Relaxed point defects in AcB6 (Pm-3m)

Each is one defect in a periodic cell, named by the atoms that it adds and removes. Nearby atoms may have rearranged, and its site needn't be the most stable one. Unless it was free, the lattice is the bulk crystal's, which may come from another functional.

One interstitial H atom (Ac8B48H), relaxed in r2SCAN with the lattice free:
57
Lattice="-8.43 0 0 0 0 8.4123 8.43 8.43 8.4123" pbc="T T T"
H -4.229 0.001 2.097
B -6.367 0.854 2.097
B -2.09 0.854 2.097
B -2.128 2.102 3.351
B 2.101 2.102 3.351
Ac -4.229 0.001 4.212
Ac -0.014 0.001 4.197
B -2.117 2.113 5.047
B 2.09 2.113 5.047
B -6.342 0.851 6.303
B -2.115 0.851 6.303
B -5.079 2.114 6.303
B -3.379 2.114 6.303
B -0.861 2.109 6.303
B 0.834 2.109 6.303
B -2.121 3.369 6.303
B 2.093 3.369 6.303
B -2.121 5.064 6.303
B 2.093 5.064 6.303
B -2.117 2.113 7.56
B 2.09 2.113 7.56
B 2.09 6.319 7.56
B 6.313 6.319 7.56
Ac -4.229 0.001 8.394
Ac -0.014 0.001 8.41
Ac -0.014 4.216 8.402
Ac 4.201 4.216 8.41
B -2.128 2.102 9.256
B 2.101 2.102 9.256
B 2.101 6.33 9.256
B 6.302 6.33 9.256
B -5.082 2.14 10.509
B -3.376 2.14 10.509
B -0.859 2.12 10.509
B 0.832 2.12 10.509
B -2.11 3.37 10.509
B 2.083 3.37 10.509
B -2.11 5.062 10.509
B 2.083 5.062 10.509
B -0.859 6.312 10.509
B 0.832 6.312 10.509
B 3.348 6.293 10.509
B 5.054 6.293 10.509
B 2.063 7.578 10.509
B 6.34 7.578 10.509
B 2.101 6.33 11.763
B 6.302 6.33 11.763
Ac -0.014 4.216 12.617
Ac 4.201 4.216 12.609
B 2.09 6.319 13.459
B 6.313 6.319 13.459
B -0.861 6.323 14.716
B 0.834 6.323 14.716
B 3.351 6.318 14.716
B 5.051 6.318 14.716
B 2.088 7.581 14.716
B 6.315 7.581 14.716
